Relaxed crystal structures

FeSb3 (Im-3), relaxed in r2SCAN:
{"group": "Im-3", "cell": {"a": 9.2}, "sites": [["Fe", "8c", 0.25, 0.25, 0.25], ["Sb", "24g", 0, 0.338, 0.1575]]}

FeAs3 (P21/c), relaxed in r2SCAN:
{"group": "P2_1/c", "cell": {"a": 15.941, "b": 5.985, "c": 5.997, "beta": 100.53}, "sites": [["Fe", "4e", 0.081, -0.0005, 0.9227], ["Fe", "4e", 0.2441, 0.0017, 0.7623], ["As", "4e", 0.1084, 0.3619, 0.0728], ["As", "4e", 0.0528, 0.637, 0.7704], ["As", "4e", 0.269, 0.3657, 0.9064], ["As", "4e", 0.2164, 0.6419, 0.6065], ["As", "4e", 0.4145, 0.5335, 0.0359], ["As", "4e", 0.3905, 0.5624, 0.4342]]}

FeAs3 (C2/c), relaxed in r2SCAN:
{"group": "C2/c", "cell": {"a": 31.597, "b": 5.989, "c": 5.997, "beta": 89.81}, "sites": [["Fe", "8f", 0.2902, 0.2494, 0.8825], ["Fe", "8f", 0.3712, 0.2519, 0.6398], ["As", "8f", 0.3038, 0.6117, 0.0193], ["As", "8f", 0.2762, 0.8868, 0.7445], ["As", "8f", 0.3839, 0.6163, 0.771], ["As", "8f", 0.3573, 0.8923, 0.4983], ["As", "8f", 0.4551, 0.7827, 0.8404], ["As", "8f", 0.4432, 0.8141, 0.251]]}

FeAs3 (P-1), relaxed in r2SCAN:
{"group": "P-1", "cell": {"a": 15.886, "b": 5.999, "c": 5.999, "alpha": 90.06, "beta": 89.62, "gamma": 96.5}, "sites": [["Fe", "2i", 0.0804, 0.0239, 0.882], ["Fe", "2i", 0.0805, 0.5254, 0.3822], ["Fe", "2i", 0.2431, 0.0769, 0.6359], ["Fe", "2i", 0.2431, 0.5726, 0.1352], ["As", "2i", 0.1079, 0.3945, 0.0181], ["As", "2i", 0.1078, 0.1715, 0.5187], ["As", "2i", 0.0523, 0.6526, 0.7444], ["As", "2i", 0.0525, 0.8795, 0.2443], ["As", "2i", 0.269, 0.4503, 0.7661], ["As", "2i", 0.2677, 0.216, 0.2661], ["As", "2i", 0.2147, 0.7084, 0.4951], ["As", "2i", 0.2149, 0.9235, 0.9944], ["As", "2i", 0.4105, 0.6583, 0.8448], ["As", "2i", 0.4076, 0.0905, 0.3458], ["As", "2i", 0.3865, 0.6817, 0.2565], ["As", "2i", 0.3868, 0.0528, 0.7582]]}

FeAs3 (C2/c), relaxed in r2SCAN:
{"group": "C2/c", "cell": {"a": 31.085, "b": 5.969, "c": 5.954, "beta": 94.32}, "sites": [["Fe", "8f", 0.2909, 0.2496, 0.8997], ["Fe", "8f", 0.3721, 0.2558, 0.6987], ["As", "8f", 0.3047, 0.6116, 0.0425], ["As", "8f", 0.2767, 0.8866, 0.756], ["As", "8f", 0.3858, 0.6162, 0.8407], ["As", "8f", 0.3594, 0.8936, 0.5466], ["As", "8f", 0.4591, 0.7934, 0.7208], ["As", "8f", 0.4468, 0.1981, 0.7968]]}
